Relaxed surfaces of BClS (P321)

Miller indices refer to the conventional cell with roughly a = 8.4 Å, c = 11.8 Å. A slab's termination, or an adsorbate's site, needn't be the most stable one. Unless it was free, the lattice is the bulk crystal's, which may come from another functional.

A (0001) slab (14 B, 14 Cl and 14 S atoms), relaxed in r2SCAN+rVV10:
42
Lattice="8.3552 0 0 -4.1776 7.2358 0 0 0 21.8905" pbc="T T F"
S 1.792 0.347 6.79
S 7.159 1.379 6.79
S 4.178 2.412 6.798
S 1.194 3.449 6.798
S -1.788 4.477 6.798
S 3.582 5.51 6.79
S 0.594 6.545 6.798
B 3.58 0.69 7.633
B 0.595 1.724 7.622
B 5.967 2.755 7.633
B 2.985 3.79 7.633
B 0 4.824 7.638
B -2.982 5.859 7.622
B 2.388 6.889 7.622
Cl 3.578 0.693 9.387
Cl 0.589 1.726 9.374
Cl 5.966 2.752 9.387
Cl 2.988 3.791 9.387
Cl 0 4.824 9.392
Cl -2.977 5.863 9.374
Cl 2.389 6.883 9.374
Cl 6.566 0.353 12.517
Cl 1.2 1.373 12.517
Cl 4.178 2.412 12.499
Cl -1.189 3.445 12.504
Cl 1.789 4.483 12.504
Cl 4.766 5.51 12.517
Cl -0.599 6.543 12.504
B 6.565 0.347 14.268
B 1.195 1.377 14.268
B 4.178 2.412 14.253
B -1.192 3.446 14.257
B 1.79 4.48 14.257
B 4.772 5.512 14.268
B -0.597 6.545 14.257
S 4.771 0.69 15.093
S -0.596 1.725 15.1
S 2.39 2.759 15.093
S 5.372 3.787 15.093
S 0 4.824 15.092
S 2.981 5.857 15.1
S -2.386 6.889 15.1

A (0001) slab (14 B, 14 Cl and 14 S atoms), relaxed in r2SCAN+rVV10:
42
Lattice="8.3552 0 0 -4.1776 7.2358 0 0 0 22.4619" pbc="T T F"
Cl 6.564 0.347 6.793
Cl 1.196 1.378 6.793
Cl 4.178 2.412 6.797
Cl -1.194 3.448 6.799
Cl 1.788 4.477 6.799
Cl 4.772 5.511 6.793
Cl -0.594 6.546 6.799
B 6.564 0.346 8.545
B 1.195 1.378 8.545
B 4.178 2.412 8.549
B 4.774 5.512 8.545
B -1.193 3.447 8.552
B 1.789 4.479 8.552
B -0.596 6.546 8.552
S 4.776 0.691 9.385
S -0.592 1.723 9.378
S 2.389 2.754 9.385
S 5.369 3.79 9.385
S 0 4.824 9.39
S 2.981 5.861 9.378
S -2.389 6.887 9.378
S 1.789 0.349 13.084
S 7.159 1.374 13.084
S 4.178 2.412 13.072
S 1.191 3.446 13.077
S -1.789 4.482 13.077
S 3.586 5.512 13.084
S 0.598 6.544 13.077
B 3.581 0.69 13.91
B 0.596 1.724 13.917
B 5.967 2.756 13.91
B 2.985 3.789 13.91
B 0 4.824 13.913
B -2.983 5.858 13.917
B 2.387 6.89 13.917
Cl 3.584 0.69 15.663
Cl 0.595 1.725 15.669
Cl 5.966 2.758 15.663
Cl 2.983 3.787 15.663
Cl 0 4.824 15.665
Cl -2.981 5.858 15.669
Cl 2.386 6.889 15.669
